Relaxed structures from a DFT study of P at the (11-24)[1-100] symmetric tilt grain boundary in hcp Ru

They can include metastable forms and reference structures, such as a clean host or a free molecule. Learned potentials proposed many of the starting structures, and made any amorphous part.

A periodic cell (1 P and 120 Ru atoms), relaxed in r2SCAN with the first 20 atoms held:
121
Lattice="4.6836 -6.8859 0 4.6836 6.8859 0 0 0 25.7668" pbc="T T T"
Ru 4.286 -2.728 0
Ru 2.739 0.715 0
Ru 7.423 0.715 0
Ru 4.286 4.158 0
Ru 5.076 -5.179 1.162
Ru 1.949 -1.736 1.162
Ru 6.634 -1.736 1.162
Ru 5.076 1.707 1.162
Ru 4.274 -0.718 1.78
Ru 2.751 2.725 1.78
Ru 7.434 2.725 1.78
Ru 4.275 6.168 1.78
Ru 4.274 -0.718 23.987
Ru 2.751 2.725 23.987
Ru 7.434 2.725 23.987
Ru 4.275 6.168 23.987
Ru 5.076 -5.179 24.605
Ru 1.949 -1.736 24.605
Ru 6.634 -1.736 24.605
Ru 5.076 1.707 24.605
Ru 5.043 -3.055 2.607
Ru 1.982 0.388 2.608
Ru 6.665 0.387 2.609
Ru 5.044 3.83 2.607
Ru 4.254 -5.44 3.544
Ru 2.769 -1.997 3.546
Ru 7.455 -1.997 3.546
Ru 4.254 1.445 3.545
Ru 5.072 -0.933 4.318
Ru 1.951 2.511 4.317
Ru 6.635 2.51 4.318
Ru 5.073 5.951 4.322
Ru 4.298 -3.321 5.166
Ru 2.723 0.123 5.167
Ru 7.41 0.121 5.17
Ru 4.3 3.565 5.171
Ru 5.078 -5.697 5.986
Ru 1.947 -2.251 5.99
Ru 6.629 -2.25 5.988
Ru 5.08 1.189 5.983
Ru 4.29 -1.201 6.839
Ru 2.732 2.244 6.834
Ru 7.422 2.24 6.838
Ru 4.288 5.679 6.849
Ru 5.064 -3.58 7.654
Ru 1.958 -0.136 7.668
Ru 6.642 -0.13 7.665
Ru 5.069 3.308 7.665
Ru 4.289 -5.968 8.511
Ru 2.734 -2.507 8.516
Ru 7.41 -2.518 8.518
Ru 4.287 0.921 8.485
Ru 5.102 -1.458 9.287
Ru 1.903 1.982 9.266
Ru 6.63 2.016 9.278
Ru 5.104 5.425 9.303
Ru 4.322 -3.862 10.215
Ru 2.69 -0.401 10.207
Ru 7.393 -0.384 10.231
Ru 4.319 3.057 10.208
Ru 5.121 0.688 10.948
Ru 5.08 -6.196 11.048
Ru 1.919 -2.75 11.079
Ru 6.61 -2.718 11.063
Ru 4.281 -1.787 11.681
Ru 7.426 1.732 11.713
Ru 2.655 1.792 11.667
Ru 4.271 5.154 11.707
Ru 5.07 -4.169 12.884
Ru 1.945 -0.717 12.884
Ru 6.644 -0.743 12.884
P 4.076 0.319 12.884
Ru 5.101 2.753 12.884
Ru 4.284 -1.785 14.086
Ru 7.429 1.733 14.053
Ru 2.657 1.793 14.098
Ru 4.272 5.155 14.06
Ru 5.079 -6.194 14.721
Ru 1.922 -2.748 14.688
Ru 6.613 -2.716 14.705
Ru 5.121 0.69 14.82
Ru 7.396 -0.382 15.537
Ru 4.322 -3.86 15.552
Ru 2.692 -0.399 15.561
Ru 4.319 3.058 15.559
Ru 5.103 -1.456 16.481
Ru 1.904 1.984 16.5
Ru 6.631 2.018 16.487
Ru 5.105 5.428 16.465
Ru 7.41 -2.516 17.249
Ru 4.29 -5.967 17.257
Ru 2.735 -2.506 17.251
Ru 4.288 0.922 17.283
Ru 5.063 -3.578 18.111
Ru 1.96 -0.134 18.099
Ru 6.644 -0.129 18.103
Ru 5.069 3.31 18.101
Ru 4.29 -1.201 18.928
Ru 2.732 2.246 18.933
Ru 7.422 2.241 18.929
Ru 4.288 5.679 18.918
Ru 5.079 -5.695 19.781
Ru 1.948 -2.25 19.778
Ru 6.631 -2.249 19.779
Ru 5.081 1.191 19.783
Ru 4.3 -3.322 20.602
Ru 2.722 0.124 20.6
Ru 7.41 0.122 20.597
Ru 4.302 3.564 20.598
Ru 5.073 -0.933 21.449
Ru 1.952 2.511 21.45
Ru 6.636 2.511 21.449
Ru 5.073 5.952 21.445
Ru 4.255 -5.441 22.223
Ru 2.77 -1.997 22.222
Ru 7.455 -1.997 22.222
Ru 4.255 1.445 22.221
Ru 5.044 -3.055 23.159
Ru 1.982 0.388 23.159
Ru 6.665 0.387 23.158
Ru 5.045 3.83 23.159

A periodic cell (1 P and 119 Ru atoms), relaxed in r2SCAN with the first 20 atoms held:
120
Lattice="4.6836 -6.8859 0 4.6836 6.8859 0 0 0 25.7668" pbc="T T T"
Ru 4.286 -2.728 0
Ru 2.739 0.715 0
Ru 7.423 0.715 0
Ru 4.286 4.158 0
Ru 5.076 -5.179 1.162
Ru 1.949 -1.736 1.162
Ru 6.634 -1.736 1.162
Ru 5.076 1.707 1.162
Ru 4.274 -0.718 1.78
Ru 2.751 2.725 1.78
Ru 7.434 2.725 1.78
Ru 4.275 6.168 1.78
Ru 4.274 -0.718 23.987
Ru 2.751 2.725 23.987
Ru 7.434 2.725 23.987
Ru 4.275 6.168 23.987
Ru 5.076 -5.179 24.605
Ru 1.949 -1.736 24.605
Ru 6.634 -1.736 24.605
Ru 5.076 1.707 24.605
Ru 5.045 -3.054 2.621
Ru 1.982 0.389 2.622
Ru 6.666 0.39 2.621
Ru 5.044 3.833 2.621
Ru 4.255 -5.436 3.562
Ru 2.77 -1.993 3.567
Ru 7.455 -1.992 3.566
Ru 4.258 1.448 3.565
Ru 5.074 -0.93 4.343
Ru 1.954 2.513 4.342
Ru 6.637 2.514 4.342
Ru 5.074 5.956 4.344
Ru 4.301 -3.315 5.197
Ru 2.728 0.127 5.199
Ru 7.411 0.121 5.203
Ru 4.3 3.567 5.201
Ru 5.081 -5.685 6.019
Ru 1.949 -2.243 6.02
Ru 6.63 -2.246 6.022
Ru 5.08 1.199 6.021
Ru 4.292 -1.197 6.889
Ru 2.739 2.252 6.882
Ru 7.424 2.251 6.884
Ru 4.293 5.694 6.885
Ru 5.068 -3.571 7.704
Ru 1.959 -0.121 7.712
Ru 6.648 -0.124 7.709
Ru 5.068 3.32 7.694
Ru 4.298 -5.962 8.573
Ru 2.734 -2.511 8.57
Ru 7.417 -2.518 8.568
Ru 4.3 0.927 8.562
Ru 5.116 -1.448 9.343
Ru 6.591 2.004 9.334
Ru 5.105 5.445 9.34
Ru 1.919 1.999 9.381
Ru 4.318 -3.827 10.274
Ru 2.722 -0.39 10.274
Ru 7.396 -0.363 10.284
Ru 4.309 3.055 10.274
Ru 5.035 -6.185 11.135
Ru 1.924 -2.717 11.113
Ru 6.62 -2.729 11.114
Ru 5.089 0.693 11.122
P 2.792 1.683 11.565
Ru 4.293 -1.721 11.735
Ru 7.406 1.76 11.73
Ru 4.279 5.168 11.726
Ru 5.071 -4.157 12.895
Ru 1.941 -0.714 12.917
Ru 6.63 -0.713 12.884
Ru 5.083 2.752 12.933
Ru 2.727 1.739 13.836
Ru 7.41 1.75 14.049
Ru 4.284 5.167 14.046
Ru 4.278 -1.713 14.051
Ru 5.076 -6.173 14.638
Ru 1.924 -2.724 14.644
Ru 6.621 -2.734 14.651
Ru 5.097 0.703 14.656
Ru 4.322 -3.833 15.507
Ru 2.694 -0.364 15.479
Ru 7.378 -0.389 15.486
Ru 4.29 3.019 15.479
Ru 5.107 -1.445 16.436
Ru 1.928 2.002 16.38
Ru 6.593 1.997 16.441
Ru 5.104 5.432 16.435
Ru 4.292 -5.964 17.202
Ru 2.727 -2.51 17.206
Ru 7.411 -2.517 17.202
Ru 4.292 0.928 17.204
Ru 1.957 -0.126 18.05
Ru 5.071 -3.58 18.051
Ru 6.643 -0.128 18.065
Ru 5.06 3.317 18.06
Ru 4.287 -1.201 18.883
Ru 2.73 2.244 18.87
Ru 7.42 2.245 18.885
Ru 4.285 5.687 18.883
Ru 5.078 -5.689 19.749
Ru 1.947 -2.244 19.748
Ru 6.63 -2.245 19.75
Ru 5.075 1.196 19.751
Ru 4.302 -3.32 20.568
Ru 2.723 0.124 20.566
Ru 7.407 0.125 20.572
Ru 4.298 3.564 20.568
Ru 5.072 -0.932 21.425
Ru 1.952 2.51 21.422
Ru 6.635 2.512 21.425
Ru 5.071 5.952 21.423
Ru 4.257 -5.44 22.202
Ru 2.769 -1.996 22.202
Ru 7.453 -1.997 22.202
Ru 4.255 1.446 22.203
Ru 5.045 -3.054 23.146
Ru 1.981 0.389 23.146
Ru 6.664 0.389 23.147
Ru 5.044 3.832 23.145

A periodic cell (1 P and 120 Ru atoms), relaxed in r2SCAN with the first 20 atoms held:
121
Lattice="4.6836 -6.8859 0 4.6836 6.8859 0 0 0 25.7668" pbc="T T T"
Ru 4.286 -2.728 0
Ru 2.739 0.715 0
Ru 7.423 0.715 0
Ru 4.286 4.158 0
Ru 5.076 -5.179 1.162
Ru 1.949 -1.736 1.162
Ru 6.634 -1.736 1.162
Ru 5.076 1.707 1.162
Ru 4.274 -0.718 1.78
Ru 2.751 2.725 1.78
Ru 7.434 2.725 1.78
Ru 4.275 6.168 1.78
Ru 4.274 -0.718 23.987
Ru 2.751 2.725 23.987
Ru 7.434 2.725 23.987
Ru 4.275 6.168 23.987
Ru 5.076 -5.179 24.605
Ru 1.949 -1.736 24.605
Ru 6.634 -1.736 24.605
Ru 5.076 1.707 24.605
Ru 5.049 -3.061 2.606
Ru 1.986 0.383 2.609
Ru 6.671 0.384 2.605
Ru 5.049 3.828 2.606
Ru 4.264 -5.448 3.54
Ru 2.778 -2.004 3.546
Ru 7.467 -2.007 3.545
Ru 4.265 1.436 3.546
Ru 5.089 -0.945 4.313
Ru 1.963 2.497 4.316
Ru 6.647 2.503 4.314
Ru 5.086 5.936 4.325
Ru 4.317 -3.336 5.157
Ru 2.74 0.108 5.167
Ru 7.43 0.099 5.166
Ru 4.316 3.542 5.174
Ru 5.1 -5.717 5.984
Ru 1.965 -2.271 5.994
Ru 6.649 -2.267 5.988
Ru 5.106 1.17 5.979
Ru 4.318 -1.226 6.823
Ru 2.749 2.232 6.834
Ru 7.457 2.217 6.821
Ru 4.311 5.658 6.849
Ru 5.093 -3.617 7.643
Ru 6.675 -0.154 7.65
Ru 1.98 -0.149 7.679
Ru 5.086 3.281 7.66
Ru 4.332 -6.012 8.513
Ru 7.44 -2.562 8.527
Ru 2.773 -2.496 8.517
Ru 4.3 0.891 8.454
Ru 6.681 2.019 9.242
Ru 5.127 -1.491 9.26
Ru 1.947 1.948 9.333
Ru 5.138 5.382 9.315
Ru 4.333 -3.898 10.185
Ru 2.732 -0.464 10.232
Ru 7.46 -0.399 10.202
Ru 4.32 2.998 10.222
Ru 5.257 0.607 10.767
Ru 5.057 -6.269 11.072
Ru 1.905 -2.802 11.09
Ru 6.618 -2.735 11.059
Ru 4.298 -1.868 11.679
Ru 7.429 1.707 11.703
P 2.283 1.912 11.668
Ru 4.262 5.095 11.712
Ru 3.935 0.485 12.632
Ru 5.023 -4.142 12.881
Ru 1.853 -0.866 12.929
Ru 6.579 -0.716 12.914
Ru 5.113 2.801 12.931
Ru 4.265 -1.665 14.065
Ru 7.369 1.765 14.055
Ru 2.587 1.906 14.06
Ru 4.209 5.163 14.071
Ru 5.02 -6.176 14.717
Ru 1.888 -2.722 14.723
Ru 6.546 -2.654 14.728
Ru 5.074 0.731 14.835
Ru 7.357 -0.337 15.544
Ru 4.264 -3.82 15.561
Ru 2.657 -0.351 15.552
Ru 4.273 3.087 15.579
Ru 5.053 -1.42 16.486
Ru 1.869 2.01 16.474
Ru 6.589 2.045 16.498
Ru 5.066 5.462 16.464
Ru 4.261 -5.942 17.246
Ru 2.703 -2.476 17.259
Ru 7.373 -2.491 17.255
Ru 4.254 0.947 17.279
Ru 5.036 -3.557 18.102
Ru 1.929 -0.109 18.104
Ru 6.611 -0.109 18.105
Ru 5.035 3.338 18.108
Ru 4.266 -1.174 18.937
Ru 2.704 2.271 18.93
Ru 7.398 2.261 18.93
Ru 4.262 5.707 18.921
Ru 5.056 -5.675 19.779
Ru 1.927 -2.231 19.778
Ru 6.607 -2.232 19.781
Ru 5.058 1.213 19.786
Ru 4.284 -3.306 20.601
Ru 2.704 0.14 20.602
Ru 7.391 0.137 20.6
Ru 4.282 3.579 20.601
Ru 5.057 5.964 21.442
Ru 5.058 -0.918 21.451
Ru 1.936 2.522 21.451
Ru 6.622 2.525 21.451
Ru 4.245 -5.429 22.223
Ru 2.758 -1.987 22.221
Ru 7.443 -1.987 22.221
Ru 4.244 1.457 22.223
Ru 5.038 -3.05 23.158
Ru 1.976 0.391 23.158
Ru 6.66 0.39 23.158
Ru 5.039 3.835 23.159

A periodic cell (1 P and 120 Ru atoms), relaxed in r2SCAN with the first 20 atoms held:
121
Lattice="4.6836 -6.8859 0 4.6836 6.8859 0 0 0 25.7668" pbc="T T T"
Ru 4.286 -2.728 0
Ru 2.739 0.715 0
Ru 7.423 0.715 0
Ru 4.286 4.158 0
Ru 5.076 -5.179 1.162
Ru 1.949 -1.736 1.162
Ru 6.634 -1.736 1.162
Ru 5.076 1.707 1.162
Ru 4.274 -0.718 1.78
Ru 2.751 2.725 1.78
Ru 7.434 2.725 1.78
Ru 4.275 6.168 1.78
Ru 4.274 -0.718 23.987
Ru 2.751 2.725 23.987
Ru 7.434 2.725 23.987
Ru 4.275 6.168 23.987
Ru 5.076 -5.179 24.605
Ru 1.949 -1.736 24.605
Ru 6.634 -1.736 24.605
Ru 5.076 1.707 24.605
Ru 5.037 -3.052 2.606
Ru 1.975 0.389 2.606
Ru 6.66 0.39 2.607
Ru 5.036 3.834 2.608
Ru 4.244 -5.433 3.544
Ru 2.759 -1.99 3.544
Ru 7.442 -1.991 3.545
Ru 4.243 1.453 3.545
Ru 5.059 -0.925 4.316
Ru 1.937 2.515 4.322
Ru 6.62 2.518 4.314
Ru 5.057 5.963 4.314
Ru 4.281 -3.31 5.165
Ru 2.706 0.132 5.162
Ru 7.389 0.133 5.162
Ru 4.28 3.574 5.167
Ru 5.054 -5.677 5.987
Ru 1.92 -2.24 5.978
Ru 6.605 -2.239 5.983
Ru 5.054 1.202 5.988
Ru 4.266 -1.182 6.835
Ru 2.71 2.256 6.843
Ru 7.39 2.257 6.835
Ru 4.258 5.698 6.833
Ru 5.032 -3.563 7.66
Ru 1.925 -0.115 7.653
Ru 6.61 -0.12 7.655
Ru 5.035 3.322 7.657
Ru 4.249 -5.937 8.504
Ru 2.702 -2.502 8.486
Ru 7.379 -2.502 8.511
Ru 4.264 0.932 8.514
Ru 5.077 -1.445 9.292
Ru 1.877 2.011 9.288
Ru 6.573 2.009 9.282
Ru 5.049 5.474 9.266
Ru 4.271 -3.823 10.209
Ru 2.654 -0.36 10.192
Ru 7.359 -0.381 10.212
Ru 4.266 3.072 10.194
Ru 1.869 -2.723 10.935
Ru 5.045 -6.165 11.047
Ru 6.592 -2.734 11.04
Ru 5.059 0.727 11.042
Ru 4.267 -1.672 11.681
Ru 2.7 1.751 11.691
Ru 7.33 1.79 11.72
Ru 4.25 5.173 11.681
Ru 1.901 -0.583 12.779
Ru 5.043 2.699 12.794
Ru 5.056 -4.142 12.85
Ru 6.738 -0.744 12.936
Ru 2.707 -3.005 13.299
Ru 2.78 1.681 14.044
Ru 4.34 5.2 14.019
Ru 4.59 -1.589 14.061
Ru 7.543 1.479 14.072
Ru 6.695 -2.798 14.712
Ru 0.478 0.675 14.672
Ru 5.142 0.74 14.661
P 6.454 4.047 15.297
Ru 4.368 -3.836 15.485
Ru 2.772 -0.446 15.524
Ru 4.34 3.042 15.532
Ru 7.432 -0.481 15.614
Ru 6.645 1.924 16.449
Ru 5.159 -1.476 16.512
Ru 1.948 1.962 16.453
Ru 5.093 5.478 16.512
Ru 4.326 0.9 17.225
Ru 4.323 -5.921 17.263
Ru 7.453 -2.554 17.276
Ru 2.793 -2.542 17.334
Ru 5.099 -3.581 18.087
Ru 6.677 -0.154 18.122
Ru 1.995 -0.147 18.096
Ru 5.099 3.292 18.106
Ru 2.765 2.223 18.918
Ru 7.437 2.227 18.933
Ru 4.33 -1.191 18.952
Ru 4.308 5.68 18.952
Ru 5.104 -5.701 19.778
Ru 1.96 -2.259 19.8
Ru 6.653 -2.264 19.787
Ru 5.1 1.188 19.777
Ru 4.321 -3.327 20.603
Ru 2.742 0.11 20.601
Ru 7.426 0.113 20.613
Ru 4.318 3.555 20.598
Ru 1.969 2.496 21.437
Ru 5.093 -0.943 21.455
Ru 6.651 2.505 21.452
Ru 5.088 5.946 21.452
Ru 4.269 -5.443 22.222
Ru 2.783 -2.002 22.227
Ru 7.464 -2.005 22.227
Ru 4.266 1.441 22.221
Ru 5.051 -3.057 23.16
Ru 1.988 0.386 23.16
Ru 6.671 0.388 23.162
Ru 5.048 3.826 23.158

A periodic cell (1 P and 120 Ru atoms), relaxed in r2SCAN with the first 20 atoms held:
121
Lattice="4.6836 -6.8859 0 4.6836 6.8859 0 0 0 25.7668" pbc="T T T"
Ru 4.286 -2.728 0
Ru 2.739 0.715 0
Ru 7.423 0.715 0
Ru 4.286 4.158 0
Ru 5.076 -5.179 1.162
Ru 1.949 -1.736 1.162
Ru 6.634 -1.736 1.162
Ru 5.076 1.707 1.162
Ru 4.274 -0.718 1.78
Ru 2.751 2.725 1.78
Ru 7.434 2.725 1.78
Ru 4.275 6.168 1.78
Ru 4.274 -0.718 23.987
Ru 2.751 2.725 23.987
Ru 7.434 2.725 23.987
Ru 4.275 6.168 23.987
Ru 5.076 -5.179 24.605
Ru 1.949 -1.736 24.605
Ru 6.634 -1.736 24.605
Ru 5.076 1.707 24.605
Ru 5.042 -3.049 2.61
Ru 1.981 0.394 2.607
Ru 6.666 0.393 2.607
Ru 5.041 3.835 2.609
Ru 4.255 -5.424 3.548
Ru 2.771 -1.983 3.547
Ru 7.452 -1.982 3.546
Ru 4.252 1.458 3.547
Ru 5.074 -0.919 4.318
Ru 1.951 2.524 4.329
Ru 6.632 2.527 4.314
Ru 5.07 5.973 4.315
Ru 4.299 -3.303 5.172
Ru 2.721 0.136 5.173
Ru 7.404 0.141 5.162
Ru 4.294 3.584 5.167
Ru 5.074 -5.671 5.998
Ru 1.935 -2.231 5.98
Ru 6.624 -2.234 5.99
Ru 5.074 1.221 5.995
Ru 4.295 -1.158 6.831
Ru 7.409 2.273 6.828
Ru 4.275 5.712 6.829
Ru 2.737 2.266 6.858
Ru 5.056 -3.537 7.671
Ru 1.958 -0.098 7.666
Ru 6.64 -0.107 7.658
Ru 5.069 3.343 7.662
Ru 2.746 -2.491 8.445
Ru 4.27 -5.883 8.513
Ru 7.404 -2.504 8.507
Ru 4.304 0.951 8.544
Ru 5.029 5.544 9.249
Ru 5.11 -1.425 9.274
Ru 1.892 2.018 9.319
Ru 6.624 2.02 9.34
Ru 7.404 -0.405 10.217
Ru 2.736 -0.338 10.226
Ru 4.269 3.11 10.213
Ru 4.272 -3.803 10.299
Ru 6.471 4.175 10.737
Ru 6.642 -2.747 11.043
Ru 5.103 -6.187 11.118
Ru 5.097 0.808 11.128
P 7.507 1.511 11.563
Ru 4.494 -1.554 11.691
Ru 2.744 1.75 11.731
Ru 4.299 5.192 11.724
Ru 2.88 -3.14 12.683
Ru 1.962 -0.691 12.891
Ru 5.174 -4.146 12.991
Ru 6.648 -0.785 12.961
Ru 5.059 2.719 12.98
Ru 7.401 1.596 13.903
Ru 4.37 -1.697 14.106
Ru 2.781 1.663 14.088
Ru 4.301 5.132 14.059
Ru 6.654 -2.797 14.719
Ru 0.442 0.643 14.704
Ru 5.109 0.683 14.718
Ru 6.585 4.063 14.867
Ru 4.315 -3.908 15.549
Ru 2.704 -0.438 15.569
Ru 7.408 -0.448 15.561
Ru 4.319 3.022 15.582
Ru 6.637 1.951 16.448
Ru 5.129 -1.508 16.493
Ru 1.925 1.949 16.476
Ru 5.088 5.432 16.497
Ru 4.307 0.879 17.247
Ru 4.297 -5.979 17.259
Ru 2.748 -2.562 17.283
Ru 7.423 -2.557 17.263
Ru 5.073 -3.608 18.105
Ru 1.966 -0.163 18.111
Ru 6.65 -0.165 18.109
Ru 5.085 3.273 18.104
Ru 4.3 -1.222 18.935
Ru 2.746 2.214 18.923
Ru 7.421 2.215 18.923
Ru 4.294 5.653 18.932
Ru 5.084 -5.715 19.78
Ru 1.951 -2.272 19.788
Ru 6.636 -2.274 19.784
Ru 5.086 1.171 19.781
Ru 4.306 -3.342 20.6
Ru 2.73 0.1 20.603
Ru 7.414 0.101 20.602
Ru 4.305 3.543 20.599
Ru 1.958 2.494 21.443
Ru 6.641 2.495 21.448
Ru 5.079 -0.95 21.45
Ru 5.079 5.939 21.452
Ru 4.259 -5.454 22.221
Ru 2.774 -2.01 22.223
Ru 7.458 -2.008 22.224
Ru 4.258 1.431 22.221
Ru 5.047 -3.061 23.16
Ru 1.981 0.384 23.164
Ru 6.666 0.382 23.16
Ru 5.047 3.824 23.159

A periodic cell (1 P and 119 Ru atoms), relaxed in r2SCAN with the first 20 atoms held:
120
Lattice="4.6836 -6.8859 0 4.6836 6.8859 0 0 0 25.7668" pbc="T T T"
Ru 4.286 -2.728 0
Ru 2.739 0.715 0
Ru 7.423 0.715 0
Ru 4.286 4.158 0
Ru 5.076 -5.179 1.162
Ru 1.949 -1.736 1.162
Ru 6.634 -1.736 1.162
Ru 5.076 1.707 1.162
Ru 4.274 -0.718 1.78
Ru 2.751 2.725 1.78
Ru 7.434 2.725 1.78
Ru 4.275 6.168 1.78
Ru 4.274 -0.718 23.987
Ru 2.751 2.725 23.987
Ru 7.434 2.725 23.987
Ru 4.275 6.168 23.987
Ru 5.076 -5.179 24.605
Ru 1.949 -1.736 24.605
Ru 6.634 -1.736 24.605
Ru 5.076 1.707 24.605
Ru 5.045 -3.053 2.619
Ru 1.98 0.392 2.621
Ru 6.662 0.389 2.623
Ru 5.045 3.828 2.627
Ru 4.257 -5.433 3.563
Ru 2.77 -1.986 3.563
Ru 7.452 -1.986 3.563
Ru 4.251 1.455 3.563
Ru 5.074 -0.924 4.341
Ru 1.955 2.514 4.347
Ru 6.634 2.52 4.342
Ru 5.072 5.963 4.34
Ru 4.296 -3.306 5.197
Ru 2.718 0.129 5.189
Ru 7.409 0.132 5.185
Ru 4.299 3.572 5.201
Ru 5.077 -5.671 6.026
Ru 1.944 -2.243 6.019
Ru 6.629 -2.243 6.011
Ru 5.075 1.189 6.032
Ru 4.277 -1.187 6.879
Ru 2.734 2.252 6.882
Ru 7.417 2.266 6.876
Ru 4.284 5.698 6.876
Ru 5.071 -3.571 7.708
Ru 1.951 -0.122 7.7
Ru 6.649 -0.11 7.699
Ru 5.078 3.335 7.717
Ru 4.28 -5.953 8.555
Ru 2.703 -2.509 8.573
Ru 7.403 -2.525 8.554
Ru 4.291 0.923 8.563
P 5.233 -1.423 9.156
Ru 1.911 1.993 9.33
Ru 6.595 1.996 9.333
Ru 5.102 5.454 9.338
Ru 4.307 -3.836 10.277
Ru 2.658 -0.357 10.273
Ru 7.38 -0.37 10.293
Ru 4.331 3.068 10.268
Ru 5.095 -6.177 11.1
Ru 6.657 -2.766 11.119
Ru 1.937 -2.707 11.127
Ru 5.111 0.758 11.146
Ru 4.388 -1.65 11.555
Ru 2.736 1.759 11.731
Ru 7.423 1.763 11.729
Ru 4.28 5.175 11.73
Ru 5.083 -4.156 12.886
Ru 1.953 -0.707 12.912
Ru 6.636 -0.721 12.896
Ru 5.09 2.722 12.867
Ru 4.287 -1.729 13.953
Ru 2.74 1.721 14.05
Ru 7.437 1.716 14.046
Ru 4.303 5.179 14.046
Ru 1.945 -2.74 14.645
Ru 6.623 -2.731 14.647
Ru 5.09 0.702 14.646
Ru 5.103 -6.175 14.659
Ru 4.333 -3.83 15.484
Ru 2.723 -0.415 15.486
Ru 7.389 -0.402 15.5
Ru 4.33 3.045 15.492
Ru 5.106 -1.455 16.399
Ru 1.92 1.984 16.439
Ru 6.601 1.986 16.433
Ru 5.119 5.433 16.438
Ru 4.298 -5.961 17.212
Ru 2.734 -2.522 17.209
Ru 7.416 -2.522 17.21
Ru 4.299 0.923 17.208
Ru 5.07 -3.574 18.061
Ru 1.965 -0.134 18.065
Ru 6.64 -0.136 18.061
Ru 5.067 3.312 18.066
Ru 4.294 -1.205 18.875
Ru 2.741 2.24 18.886
Ru 7.421 2.238 18.885
Ru 4.291 5.684 18.886
Ru 5.082 -5.693 19.752
Ru 1.95 -2.252 19.752
Ru 6.633 -2.25 19.752
Ru 5.08 1.192 19.752
Ru 4.303 -3.322 20.57
Ru 2.728 0.119 20.571
Ru 7.41 0.121 20.572
Ru 4.303 3.564 20.573
Ru 5.074 -0.935 21.425
Ru 1.955 2.508 21.426
Ru 6.638 2.508 21.426
Ru 5.074 5.951 21.427
Ru 4.257 -5.442 22.204
Ru 2.772 -1.999 22.205
Ru 7.455 -1.999 22.205
Ru 4.257 1.443 22.204
Ru 5.045 -3.055 23.147
Ru 1.982 0.388 23.148
Ru 6.664 0.388 23.147
Ru 5.045 3.831 23.148

A periodic cell (1 P and 119 Ru atoms), relaxed in r2SCAN with the first 20 atoms held:
120
Lattice="4.6836 -6.8859 0 4.6836 6.8859 0 0 0 25.7668" pbc="T T T"
Ru 4.286 -2.728 0
Ru 2.739 0.715 0
Ru 7.423 0.715 0
Ru 4.286 4.158 0
Ru 5.076 -5.179 1.162
Ru 1.949 -1.736 1.162
Ru 6.634 -1.736 1.162
Ru 5.076 1.707 1.162
Ru 4.274 -0.718 1.78
Ru 2.751 2.725 1.78
Ru 7.434 2.725 1.78
Ru 4.275 6.168 1.78
Ru 4.274 -0.718 23.987
Ru 2.751 2.725 23.987
Ru 7.434 2.725 23.987
Ru 4.275 6.168 23.987
Ru 5.076 -5.179 24.605
Ru 1.949 -1.736 24.605
Ru 6.634 -1.736 24.605
Ru 5.076 1.707 24.605
Ru 5.043 -3.054 2.619
Ru 1.981 0.387 2.62
Ru 6.665 0.388 2.617
Ru 5.043 3.831 2.619
Ru 4.253 -5.437 3.558
Ru 2.769 -1.994 3.559
Ru 7.452 -1.996 3.561
Ru 4.255 1.448 3.561
Ru 5.071 -0.933 4.339
Ru 1.951 2.51 4.339
Ru 6.633 2.511 4.337
Ru 5.07 5.954 4.336
Ru 4.297 -3.318 5.19
Ru 2.725 0.123 5.194
Ru 7.408 0.126 5.187
Ru 4.298 3.567 5.19
Ru 5.076 -5.692 6.007
Ru 1.944 -2.252 6.014
Ru 6.629 -2.249 6.012
Ru 5.076 1.188 6.018
Ru 4.289 -1.198 6.882
Ru 2.733 2.243 6.876
Ru 7.417 2.245 6.875
Ru 4.287 5.684 6.875
Ru 5.062 -3.573 7.695
Ru 1.955 -0.128 7.697
Ru 6.636 -0.13 7.69
Ru 5.062 3.31 7.698
Ru 4.292 -5.959 8.544
Ru 2.726 -2.516 8.55
Ru 7.411 -2.512 8.556
Ru 4.289 0.929 8.556
Ru 5.115 -1.45 9.336
Ru 1.909 2.007 9.332
Ru 6.596 1.992 9.332
Ru 5.102 5.429 9.317
Ru 7.394 -0.371 10.222
Ru 4.319 -3.841 10.268
Ru 2.679 -0.391 10.255
Ru 4.318 3.034 10.28
Ru 5.083 -6.17 11.094
Ru 1.89 -2.729 11.114
Ru 5.104 0.687 11.133
Ru 6.611 -2.725 11.153
Ru 4.219 -1.745 11.709
Ru 2.727 1.72 11.726
Ru 7.42 1.734 11.732
Ru 4.292 5.192 11.732
Ru 5.077 -4.187 12.884
P 6.298 -0.945 12.866
Ru 1.936 -0.711 12.883
Ru 5.071 2.736 12.884
Ru 2.732 1.727 14.039
Ru 7.426 1.738 14.037
Ru 4.299 5.201 14.035
Ru 4.225 -1.735 14.055
Ru 6.617 -2.715 14.607
Ru 5.107 0.696 14.641
Ru 5.087 -6.164 14.675
Ru 1.898 -2.723 14.653
Ru 4.323 -3.833 15.499
Ru 2.684 -0.384 15.512
Ru 7.4 -0.363 15.546
Ru 4.322 3.04 15.486
Ru 5.12 -1.443 16.431
Ru 1.914 2.014 16.432
Ru 6.601 1.998 16.435
Ru 5.107 5.436 16.452
Ru 4.296 -5.952 17.224
Ru 2.73 -2.51 17.216
Ru 7.415 -2.507 17.21
Ru 4.293 0.934 17.212
Ru 5.064 -3.567 18.07
Ru 1.962 -0.123 18.071
Ru 6.641 -0.124 18.076
Ru 5.065 3.316 18.068
Ru 4.293 -1.194 18.885
Ru 2.736 2.247 18.89
Ru 7.42 2.249 18.892
Ru 4.289 5.688 18.893
Ru 5.078 1.193 19.749
Ru 5.079 -5.688 19.759
Ru 1.948 -2.248 19.753
Ru 6.632 -2.244 19.756
Ru 4.301 -3.315 20.578
Ru 2.726 0.127 20.574
Ru 7.409 0.128 20.58
Ru 4.302 3.57 20.579
Ru 5.073 -0.931 21.428
Ru 1.954 2.513 21.428
Ru 6.636 2.514 21.429
Ru 5.073 5.957 21.431
Ru 4.255 -5.436 22.208
Ru 2.771 -1.992 22.209
Ru 7.454 -1.994 22.207
Ru 4.256 1.449 22.206
Ru 5.045 -3.053 23.148
Ru 1.982 0.388 23.148
Ru 6.665 0.389 23.15
Ru 5.045 3.832 23.148
